Relaxed structures from a DFT study of interstitial F at the Σ9 (221)[1-10] symmetric tilt grain boundary in fluorite CoSi2

They can include metastable forms and reference structures, such as a clean host or a free molecule. Learned potentials proposed many of the starting structures, and made any amorphous part.

A slab (Co84FSi168), relaxed in r2SCAN with the first 42 atoms held:
253
Lattice="11.276 0 0 0 11.276 0 0 0 37.57" pbc="T T F"
Si 0.838 6.887 16.794
Si 4.597 6.887 16.794
Si 8.356 6.887 16.794
Si 2.748 1.218 16.913
Si 6.507 1.218 16.913
Si 10.266 1.218 16.913
Co 0.875 2.453 17.428
Co 4.633 2.453 17.428
Co 8.392 2.453 17.428
Si 2.754 3.601 17.701
Si 6.513 3.601 17.701
Si 10.271 3.601 17.701
Si 0.875 9.292 17.97
Si 4.634 9.292 17.97
Si 8.392 9.292 17.97
Co 2.731 10.625 18.199
Co 6.49 10.625 18.199
Co 10.249 10.625 18.199
Si 0.838 0.519 18.541
Si 4.596 0.519 18.541
Si 8.355 0.519 18.541
Si 1.045 6.157 19.025
Si 4.804 6.157 19.025
Si 8.562 6.157 19.025
Co 2.91 4.987 19.367
Co 6.669 4.987 19.367
Co 10.427 4.987 19.367
Si 1.008 3.654 19.596
Si 4.766 3.654 19.596
Si 8.525 3.654 19.596
Si 2.888 9.239 19.865
Si 6.646 9.239 19.865
Si 10.405 9.239 19.865
Co 1.008 8.091 20.138
Co 4.767 8.091 20.138
Co 8.525 8.091 20.138
Si 2.893 6.856 20.653
Si 6.652 6.856 20.653
Si 10.41 6.856 20.653
Si 1.044 1.249 20.772
Si 4.803 1.249 20.772
Si 8.562 1.249 20.772
F 10.265 4.71 4.873
Si 10.265 5.038 6.449
Si 2.753 5.058 6.522
Si 6.5 5.056 6.522
Co 4.626 6.345 6.814
Co 0.89 6.37 6.858
Co 8.361 6.369 6.858
Si 10.264 7.524 7.27
Si 2.772 7.556 7.309
Si 6.481 7.557 7.31
Si 0.862 1.939 7.401
Si 4.626 1.931 7.386
Si 8.39 1.939 7.402
Co 2.748 3.155 7.703
Co 6.503 3.155 7.703
Co 10.263 3.166 7.753
Si 0.866 4.435 8.072
Si 4.625 4.432 8.098
Si 8.384 4.435 8.072
Si 2.747 10.045 8.162
Si 6.503 10.045 8.162
Si 10.263 10.046 8.153
Co 0.865 11.249 8.53
Co 8.384 11.249 8.53
Co 4.624 11.251 8.531
Si 2.746 1.249 8.991
Si 6.503 1.248 8.99
Si 10.262 1.242 9.001
Si 0.869 6.917 9.03
Si 4.627 6.914 9.018
Si 8.384 6.917 9.03
Co 10.264 8.148 9.474
Co 2.75 8.154 9.5
Co 6.503 8.154 9.501
Si 2.745 3.779 9.899
Si 6.503 3.779 9.899
Si 10.262 3.788 9.926
Si 0.865 9.401 9.898
Si 4.625 9.404 9.903
Si 8.384 9.401 9.898
Co 0.864 5.027 10.323
Co 4.623 5.027 10.33
Co 8.382 5.027 10.323
Si 0.863 0.617 10.745
Si 4.622 0.62 10.746
Si 8.38 0.617 10.745
Si 2.742 6.264 10.799
Si 6.502 6.264 10.8
Si 10.26 6.269 10.801
Co 2.74 1.88 11.194
Co 6.501 1.88 11.194
Co 10.259 1.877 11.202
Si 0.861 3.135 11.652
Si 4.619 3.136 11.652
Si 8.378 3.135 11.652
Si 2.741 8.773 11.705
Si 6.498 8.773 11.706
Si 10.257 8.767 11.688
Co 0.859 10.026 12.106
Co 4.62 10.031 12.109
Co 8.381 10.026 12.106
Si 2.738 0.002 12.518
Si 6.501 0.002 12.518
Si 10.257 11.274 12.52
Si 0.859 5.641 12.552
Si 4.618 5.64 12.556
Si 8.377 5.641 12.552
Co 2.737 6.885 13.023
Co 6.497 6.885 13.023
Co 10.255 6.886 13.021
Si 2.738 2.518 13.41
Si 6.496 2.518 13.41
Si 10.255 2.519 13.414
Si 0.855 8.155 13.443
Si 4.615 8.154 13.441
Si 8.375 8.155 13.442
Co 0.856 3.773 13.883
Co 4.615 3.77 13.885
Co 8.373 3.773 13.883
Si 0.859 10.636 14.317
Si 4.617 10.638 14.319
Si 8.377 10.636 14.317
Si 2.734 5.017 14.364
Si 6.492 5.017 14.364
Si 10.251 5.02 14.366
Co 2.737 0.628 14.717
Co 6.497 0.628 14.717
Co 10.255 0.627 14.717
Si 0.858 1.862 15.167
Si 4.616 1.861 15.168
Si 8.376 1.862 15.167
Si 2.726 7.503 15.213
Si 6.486 7.503 15.213
Si 10.244 7.502 15.21
Co 0.852 8.763 15.687
Co 4.61 8.762 15.686
Co 8.368 8.763 15.688
Si 2.732 10.016 16.049
Si 6.491 10.016 16.049
Si 10.25 10.015 16.048
Si 0.854 4.339 16.059
Si 4.613 4.339 16.059
Si 8.372 4.34 16.059
Co 2.722 5.629 16.666
Co 6.481 5.629 16.666
Co 10.239 5.629 16.668
Co 2.921 11.267 20.898
Co 6.68 11.267 20.899
Co 10.439 11.267 20.899
Si 2.91 4.378 21.517
Si 6.668 4.378 21.517
Si 10.427 4.378 21.517
Si 1.031 9.977 21.506
Si 4.79 9.977 21.506
Si 8.549 9.977 21.506
Co 1.033 3.125 21.88
Co 4.792 3.125 21.88
Co 8.55 3.125 21.88
Si 2.918 1.865 22.352
Si 6.677 1.865 22.352
Si 10.435 1.865 22.352
Si 1.027 7.499 22.399
Si 4.786 7.499 22.399
Si 8.544 7.499 22.4
Co 2.907 6.265 22.849
Co 6.666 6.265 22.849
Co 10.425 6.265 22.849
Si 1.03 4.999 23.25
Si 4.788 4.999 23.25
Si 8.547 4.999 23.25
Si 2.914 10.655 23.201
Si 6.673 10.655 23.201
Si 10.431 10.655 23.202
Co 1.036 9.41 23.68
Co 4.794 9.41 23.68
Co 8.553 9.41 23.68
Si 1.038 2.517 24.127
Si 4.796 2.517 24.127
Si 8.555 2.517 24.127
Si 2.915 8.158 24.156
Si 6.673 8.158 24.156
Si 10.432 8.158 24.155
Co 2.917 1.249 24.541
Co 6.676 1.249 24.541
Co 10.435 1.249 24.541
Si 1.038 0.003 25.013
Si 4.797 0.003 25.012
Si 8.555 0.003 25.013
Si 2.917 5.639 25.049
Si 6.676 5.639 25.049
Si 10.434 5.639 25.049
Co 1.039 4.391 25.461
Co 4.798 4.391 25.461
Co 8.556 4.391 25.461
Si 2.919 3.132 25.868
Si 6.678 3.132 25.868
Si 10.436 3.132 25.869
Si 1.039 8.775 25.914
Si 4.798 8.775 25.914
Si 8.557 8.775 25.914
Co 2.92 7.518 26.368
Co 6.679 7.518 26.368
Co 10.437 7.518 26.368
Si 2.921 0.626 26.764
Si 6.68 0.626 26.764
Si 10.439 0.626 26.764
Si 1.041 6.258 26.825
Si 4.8 6.258 26.825
Si 8.558 6.258 26.825
Co 1.044 10.669 27.237
Co 4.802 10.669 27.237
Co 8.561 10.669 27.237
Si 1.044 3.76 27.668
Si 4.803 3.76 27.668
Si 8.561 3.76 27.668
Si 2.924 9.415 27.672
Si 6.682 9.415 27.672
Si 10.441 9.415 27.672
Co 2.925 2.51 28.079
Co 6.684 2.51 28.079
Co 10.442 2.51 28.079
Si 1.046 1.27 28.559
Si 4.805 1.27 28.559
Si 8.563 1.27 28.559
Si 2.923 6.888 28.572
Si 6.682 6.888 28.572
Si 10.44 6.888 28.572
Co 1.044 5.61 29.039
Co 4.802 5.61 29.039
Co 8.561 5.61 29.039
Si 2.924 4.407 29.41
Si 6.682 4.407 29.41
Si 10.441 4.408 29.409
Si 1.045 10.063 29.468
Si 4.803 10.063 29.468
Si 8.562 10.063 29.468
Co 2.924 8.787 29.865
Co 6.683 8.787 29.865
Co 10.441 8.787 29.865
Si 1.045 7.57 30.192
Si 4.804 7.57 30.192
Si 8.563 7.57 30.192
Si 2.925 1.877 30.25
Si 6.684 1.876 30.25
Si 10.443 1.876 30.25
Co 1.046 0.69 30.763
Co 4.804 0.69 30.762
Co 8.563 0.69 30.762
Si 2.925 10.662 31.075
Si 6.684 10.662 31.075
Si 10.443 10.662 31.075

A slab (Co84FSi168), relaxed in r2SCAN with the first 42 atoms held:
253
Lattice="11.276 0 0 0 11.276 0 0 0 37.57" pbc="T T F"
Si 0.838 6.887 16.794
Si 4.597 6.887 16.794
Si 8.356 6.887 16.794
Si 2.748 1.218 16.913
Si 6.507 1.218 16.913
Si 10.266 1.218 16.913
Co 0.875 2.453 17.428
Co 4.633 2.453 17.428
Co 8.392 2.453 17.428
Si 2.754 3.601 17.701
Si 6.513 3.601 17.701
Si 10.271 3.601 17.701
Si 0.875 9.292 17.97
Si 4.634 9.292 17.97
Si 8.392 9.292 17.97
Co 2.731 10.625 18.199
Co 6.49 10.625 18.199
Co 10.249 10.625 18.199
Si 0.838 0.519 18.541
Si 4.596 0.519 18.541
Si 8.355 0.519 18.541
Si 1.045 6.157 19.025
Si 4.804 6.157 19.025
Si 8.562 6.157 19.025
Co 2.91 4.987 19.367
Co 6.669 4.987 19.367
Co 10.427 4.987 19.367
Si 1.008 3.654 19.596
Si 4.766 3.654 19.596
Si 8.525 3.654 19.596
Si 2.888 9.239 19.865
Si 6.646 9.239 19.865
Si 10.405 9.239 19.865
Co 1.008 8.091 20.138
Co 4.767 8.091 20.138
Co 8.525 8.091 20.138
Si 2.893 6.856 20.653
Si 6.652 6.856 20.653
Si 10.41 6.856 20.653
Si 1.044 1.249 20.772
Si 4.803 1.249 20.772
Si 8.562 1.249 20.772
Si 2.747 5.026 6.491
Si 6.505 5.026 6.491
Si 10.264 5.026 6.491
Co 0.867 6.33 6.804
Co 4.625 6.33 6.803
Co 8.384 6.33 6.804
Si 2.747 7.517 7.316
Si 6.505 7.517 7.316
Si 10.264 7.517 7.316
Si 0.867 1.933 7.374
Si 4.625 1.934 7.374
Si 8.384 1.934 7.374
Co 2.745 3.152 7.702
Co 6.504 3.151 7.702
Co 10.262 3.152 7.702
Si 0.866 4.427 8.098
Si 4.625 4.427 8.098
Si 8.383 4.427 8.098
Si 2.745 10.047 8.156
Si 6.504 10.047 8.156
Si 10.262 10.047 8.156
Co 0.865 11.25 8.527
Co 4.624 11.25 8.527
Co 8.383 11.25 8.527
Si 2.745 1.252 8.993
Si 6.503 1.252 8.993
Si 10.262 1.252 8.993
Si 0.868 6.91 9.007
Si 4.626 6.91 9.007
Si 8.385 6.91 9.007
Co 2.747 8.149 9.487
Co 6.506 8.15 9.487
Co 10.264 8.15 9.487
Si 2.745 3.779 9.895
Si 6.503 3.779 9.895
Si 10.262 3.779 9.895
Si 0.866 9.4 9.898
Si 4.625 9.4 9.897
Si 8.383 9.4 9.898
Co 0.865 5.033 10.329
Co 4.623 5.033 10.329
Co 8.382 5.033 10.329
Si 0.863 0.621 10.741
Si 4.622 0.621 10.741
Si 8.38 0.621 10.741
Si 2.743 6.266 10.803
Si 6.502 6.266 10.803
Si 10.26 6.266 10.802
Co 2.741 1.882 11.198
Co 6.5 1.882 11.198
Co 10.258 1.881 11.198
Si 0.861 3.139 11.652
Si 4.619 3.139 11.652
Si 8.378 3.139 11.652
Si 2.74 8.771 11.698
Si 6.499 8.771 11.698
Si 10.257 8.771 11.698
Co 0.861 10.029 12.105
Co 4.62 10.03 12.105
Co 8.378 10.03 12.105
Si 2.74 0.002 12.517
Si 6.499 0.003 12.517
Si 10.258 0.002 12.517
Si 0.86 5.642 12.554
Si 4.618 5.642 12.554
Si 8.377 5.642 12.554
Co 2.738 6.887 13.026
Co 6.497 6.887 13.026
Co 10.255 6.887 13.025
Si 2.738 2.52 13.41
Si 6.496 2.52 13.41
Si 10.255 2.52 13.411
Si 0.857 8.156 13.439
Si 4.615 8.156 13.439
Si 8.374 8.156 13.439
Co 0.856 3.772 13.886
Co 4.615 3.773 13.886
Co 8.373 3.773 13.886
Si 0.859 10.638 14.316
Si 4.617 10.638 14.316
Si 8.376 10.638 14.316
Si 2.733 5.018 14.365
Si 6.492 5.018 14.365
Si 10.251 5.018 14.365
Co 2.738 0.627 14.717
Co 6.496 0.627 14.717
Co 10.255 0.627 14.717
Si 0.858 1.861 15.167
Si 4.616 1.861 15.167
Si 8.375 1.861 15.167
Si 2.726 7.504 15.214
Si 6.485 7.504 15.214
Si 10.244 7.504 15.214
Co 0.851 8.763 15.686
Co 4.61 8.763 15.686
Co 8.369 8.763 15.686
Si 2.732 10.016 16.049
Si 6.491 10.016 16.049
Si 10.249 10.016 16.049
Si 0.854 4.34 16.06
Si 4.613 4.34 16.06
Si 8.372 4.34 16.06
Co 2.722 5.63 16.668
Co 6.481 5.63 16.669
Co 10.239 5.629 16.667
Co 2.921 11.268 20.893
Co 6.68 11.268 20.893
Co 10.438 11.267 20.907
Si 2.908 4.376 21.516
Si 6.67 4.376 21.516
Si 10.427 4.379 21.517
Si 1.03 9.977 21.506
Si 4.79 9.979 21.501
Si 8.549 9.978 21.506
Co 1.031 3.124 21.882
Co 4.792 3.125 21.879
Co 8.552 3.124 21.882
Si 2.917 1.865 22.347
Si 6.677 1.865 22.347
Si 10.435 1.865 22.364
Si 1.026 7.498 22.396
Si 4.786 7.496 22.396
Si 8.544 7.498 22.397
Co 2.906 6.262 22.848
Co 6.667 6.262 22.848
Co 10.424 6.264 22.855
Si 4.788 4.998 23.247
Si 2.912 10.652 23.194
Si 6.673 10.653 23.194
Si 10.431 10.661 23.21
Si 1.029 4.996 23.253
Si 8.547 4.996 23.253
Co 1.034 9.41 23.681
Co 4.794 9.409 23.672
Co 8.554 9.41 23.68
Si 1.037 2.511 24.129
Si 4.796 2.514 24.124
Si 8.555 2.511 24.129
Si 2.914 8.159 24.145
Si 6.673 8.159 24.145
Si 10.431 8.161 24.149
Co 2.917 1.242 24.529
Co 6.675 1.242 24.529
Co 10.434 1.254 24.565
Si 1.038 0.004 25.013
Si 4.796 0.001 25.007
Si 8.555 0.005 25.013
Si 2.914 5.634 25.045
Si 6.678 5.634 25.045
Si 10.434 5.63 25.055
Co 1.034 4.376 25.464
Co 4.797 4.39 25.458
Co 8.56 4.376 25.465
Si 2.921 3.125 25.858
Si 6.675 3.125 25.859
Si 10.436 3.128 25.919
Si 1.04 8.78 25.914
Si 4.798 8.78 25.903
Si 8.555 8.78 25.914
Co 2.925 7.524 26.354
Co 6.673 7.525 26.354
Co 10.437 7.522 26.365
Si 2.925 0.618 26.75
Si 6.676 0.617 26.75
Si 10.439 0.655 26.8
Si 1.042 6.267 26.782
Si 4.8 6.257 26.813
Si 8.556 6.267 26.782
Co 1.04 10.675 27.238
Co 4.801 10.663 27.232
Co 8.565 10.675 27.237
Si 1.058 3.755 27.687
Si 4.803 3.753 27.67
Si 8.547 3.755 27.688
Si 2.922 9.416 27.666
Si 6.683 9.417 27.665
Si 10.441 9.424 27.669
Co 2.93 2.492 28.053
Co 6.677 2.491 28.054
Co 10.442 2.558 28.192
Si 1.066 1.271 28.562
Si 4.804 1.266 28.562
Si 8.543 1.271 28.563
Si 2.952 6.901 28.556
Si 6.652 6.901 28.556
Si 10.44 6.869 28.58
Co 1.082 5.645 28.963
Co 4.802 5.605 29.029
Co 8.522 5.644 28.964
Si 2.919 4.393 29.411
Si 6.687 4.393 29.412
Si 10.442 4.486 29.474
Si 1.048 10.051 29.466
Si 4.803 10.068 29.461
Si 8.558 10.051 29.466
Co 2.932 8.786 29.86
Co 6.674 8.786 29.859
Co 10.441 8.778 29.855
Si 10.442 1.706 30.232
Si 1.054 7.571 30.165
Si 4.804 7.56 30.193
Si 8.553 7.572 30.164
Si 2.923 1.903 30.25
Si 6.686 1.902 30.251
Co 1.067 0.654 30.765
Co 4.803 0.698 30.765
Co 8.541 0.653 30.765
F 10.44 4.311 31.097
Si 10.443 10.628 31.107
Si 2.947 10.653 31.074
Si 6.662 10.653 31.073

A slab (Co84FSi168), relaxed in r2SCAN with the first 42 atoms held:
253
Lattice="11.276 0 0 0 11.276 0 0 0 37.57" pbc="T T F"
Si 0.838 6.887 16.794
Si 4.597 6.887 16.794
Si 8.356 6.887 16.794
Si 2.748 1.218 16.913
Si 6.507 1.218 16.913
Si 10.266 1.218 16.913
Co 0.875 2.453 17.428
Co 4.633 2.453 17.428
Co 8.392 2.453 17.428
Si 2.754 3.601 17.701
Si 6.513 3.601 17.701
Si 10.271 3.601 17.701
Si 0.875 9.292 17.97
Si 4.634 9.292 17.97
Si 8.392 9.292 17.97
Co 2.731 10.625 18.199
Co 6.49 10.625 18.199
Co 10.249 10.625 18.199
Si 0.838 0.519 18.541
Si 4.596 0.519 18.541
Si 8.355 0.519 18.541
Si 1.045 6.157 19.025
Si 4.804 6.157 19.025
Si 8.562 6.157 19.025
Co 2.91 4.987 19.367
Co 6.669 4.987 19.367
Co 10.427 4.987 19.367
Si 1.008 3.654 19.596
Si 4.766 3.654 19.596
Si 8.525 3.654 19.596
Si 2.888 9.239 19.865
Si 6.646 9.239 19.865
Si 10.405 9.239 19.865
Co 1.008 8.091 20.138
Co 4.767 8.091 20.138
Co 8.525 8.091 20.138
Si 2.893 6.856 20.653
Si 6.652 6.856 20.653
Si 10.41 6.856 20.653
Si 1.044 1.249 20.772
Si 4.803 1.249 20.772
Si 8.562 1.249 20.772
F 2.75 8.499 5.943
Si 6.557 4.992 6.48
Si 10.217 4.981 6.478
Si 2.741 5.057 6.469
Co 0.797 6.241 6.824
Co 4.687 6.237 6.826
Co 8.392 6.316 6.798
Si 2.744 7.454 7.191
Si 6.518 7.518 7.324
Si 10.254 7.532 7.326
Si 0.871 1.923 7.37
Si 4.621 1.923 7.369
Si 8.383 1.91 7.367
Co 6.51 3.132 7.705
Co 10.256 3.126 7.705
Co 2.745 3.167 7.7
Si 0.857 4.398 8.117
Si 4.632 4.398 8.117
Si 8.385 4.413 8.113
Si 6.495 10.028 8.147
Si 10.27 10.027 8.144
Si 2.747 10.137 8.272
Co 8.382 11.234 8.534
Co 0.854 11.269 8.551
Co 4.636 11.27 8.551
Si 6.518 1.245 9.004
Si 10.247 1.242 9.005
Si 2.745 1.283 9.003
Si 0.85 6.914 8.984
Si 4.641 6.913 8.984
Si 8.387 6.904 9.005
Co 2.746 8.172 9.346
Co 6.511 8.139 9.511
Co 10.258 8.14 9.518
Si 2.744 3.793 9.897
Si 6.501 3.778 9.897
Si 10.265 3.776 9.897
Si 0.849 9.393 9.892
Si 4.641 9.393 9.891
Si 8.384 9.398 9.904
Co 0.864 5.041 10.333
Co 4.623 5.042 10.333
Co 8.383 5.025 10.335
Si 8.38 0.618 10.747
Si 0.863 0.625 10.759
Si 4.622 0.625 10.758
Si 2.742 6.292 10.755
Si 6.506 6.261 10.812
Si 10.256 6.261 10.814
Co 2.741 1.893 11.206
Co 6.501 1.884 11.206
Co 10.257 1.882 11.207
Si 2.74 8.761 11.635
Si 0.858 3.143 11.654
Si 4.621 3.143 11.654
Si 8.378 3.137 11.661
Si 6.502 8.767 11.709
Si 10.253 8.768 11.713
Co 0.87 10.018 12.1
Co 4.611 10.018 12.1
Co 8.377 10.032 12.113
Si 2.74 0.002 12.509
Si 6.492 11.274 12.519
Si 10.263 11.273 12.52
Si 0.857 5.646 12.555
Si 4.619 5.646 12.555
Si 8.377 5.641 12.557
Co 2.738 6.895 12.996
Co 6.497 6.885 13.036
Co 10.254 6.885 13.038
Si 2.737 2.523 13.418
Si 6.496 2.521 13.416
Si 10.255 2.521 13.416
Si 0.858 8.153 13.437
Si 4.614 8.153 13.437
Si 8.373 8.155 13.445
Co 0.856 3.776 13.887
Co 4.615 3.776 13.886
Co 8.373 3.772 13.892
Si 0.86 10.636 14.311
Si 4.617 10.636 14.311
Si 8.376 10.639 14.322
Si 2.734 5.026 14.354
Si 6.492 5.017 14.37
Si 10.251 5.017 14.371
Co 2.737 0.625 14.714
Co 6.495 0.626 14.718
Co 10.257 0.626 14.718
Si 0.858 1.862 15.166
Si 4.616 1.862 15.166
Si 8.375 1.859 15.169
Si 2.727 7.504 15.199
Si 6.485 7.504 15.219
Si 10.244 7.504 15.22
Co 0.853 8.761 15.685
Co 4.609 8.761 15.685
Co 8.369 8.764 15.689
Si 2.732 10.015 16.047
Si 6.489 10.015 16.05
Si 10.252 10.015 16.05
Si 0.855 4.341 16.061
Si 4.612 4.34 16.061
Si 8.371 4.34 16.064
Co 2.722 5.63 16.658
Co 6.481 5.63 16.673
Co 10.239 5.63 16.673
Co 2.921 11.267 20.899
Co 6.68 11.267 20.899
Co 10.439 11.267 20.899
Si 2.91 4.378 21.517
Si 6.668 4.378 21.517
Si 10.427 4.378 21.517
Si 1.032 9.977 21.506
Si 4.79 9.977 21.506
Si 8.549 9.977 21.506
Co 1.033 3.125 21.88
Co 4.791 3.124 21.88
Co 8.55 3.124 21.88
Si 2.918 1.865 22.352
Si 6.677 1.865 22.352
Si 10.435 1.865 22.352
Si 1.027 7.499 22.399
Si 4.786 7.499 22.399
Si 8.544 7.499 22.399
Co 2.907 6.265 22.849
Co 6.666 6.265 22.849
Co 10.425 6.265 22.849
Si 1.03 4.999 23.25
Si 4.788 4.999 23.25
Si 8.547 4.999 23.25
Si 2.914 10.655 23.201
Si 6.673 10.655 23.201
Si 10.431 10.655 23.201
Co 1.036 9.41 23.68
Co 4.794 9.41 23.68
Co 8.553 9.41 23.68
Si 1.038 2.517 24.127
Si 4.796 2.517 24.126
Si 8.555 2.517 24.127
Si 2.915 8.157 24.155
Si 6.673 8.157 24.155
Si 10.432 8.157 24.156
Co 2.917 1.248 24.54
Co 6.676 1.248 24.54
Co 10.435 1.248 24.54
Si 1.038 0.003 25.012
Si 4.797 0.003 25.012
Si 8.556 0.003 25.012
Si 2.917 5.639 25.049
Si 6.676 5.639 25.049
Si 10.434 5.639 25.049
Co 1.039 4.39 25.46
Co 4.798 4.39 25.46
Co 8.556 4.39 25.461
Si 2.919 3.132 25.868
Si 6.678 3.132 25.868
Si 10.436 3.132 25.868
Si 1.04 8.775 25.914
Si 4.798 8.775 25.914
Si 8.557 8.775 25.914
Co 2.92 7.518 26.367
Co 6.679 7.518 26.368
Co 10.437 7.518 26.368
Si 2.921 0.626 26.763
Si 6.68 0.626 26.763
Si 10.439 0.626 26.763
Si 1.041 6.258 26.825
Si 4.8 6.258 26.825
Si 8.559 6.258 26.825
Co 1.044 10.669 27.236
Co 4.802 10.669 27.236
Co 8.561 10.669 27.236
Si 1.044 3.76 27.668
Si 4.803 3.76 27.668
Si 8.562 3.76 27.668
Si 2.924 9.415 27.671
Si 6.682 9.415 27.671
Si 10.441 9.415 27.671
Co 2.925 2.51 28.078
Co 6.684 2.51 28.078
Co 10.442 2.51 28.078
Si 1.046 1.27 28.558
Si 4.805 1.27 28.558
Si 8.563 1.27 28.558
Si 2.923 6.888 28.572
Si 6.682 6.888 28.572
Si 10.44 6.888 28.572
Co 1.044 5.61 29.039
Co 4.802 5.61 29.039
Co 8.561 5.61 29.039
Si 2.924 4.407 29.409
Si 6.682 4.407 29.409
Si 10.441 4.407 29.409
Si 1.045 10.063 29.468
Si 4.803 10.063 29.468
Si 8.562 10.063 29.468
Co 2.924 8.788 29.864
Co 6.683 8.788 29.864
Co 10.441 8.788 29.864
Si 2.925 1.877 30.25
Si 6.684 1.877 30.25
Si 10.443 1.877 30.25
Si 1.046 7.57 30.191
Si 4.804 7.57 30.191
Si 8.563 7.57 30.192
Co 1.046 0.69 30.762
Co 4.804 0.69 30.762
Co 8.563 0.69 30.762
Si 2.925 10.662 31.074
Si 6.684 10.662 31.074
Si 10.443 10.662 31.074
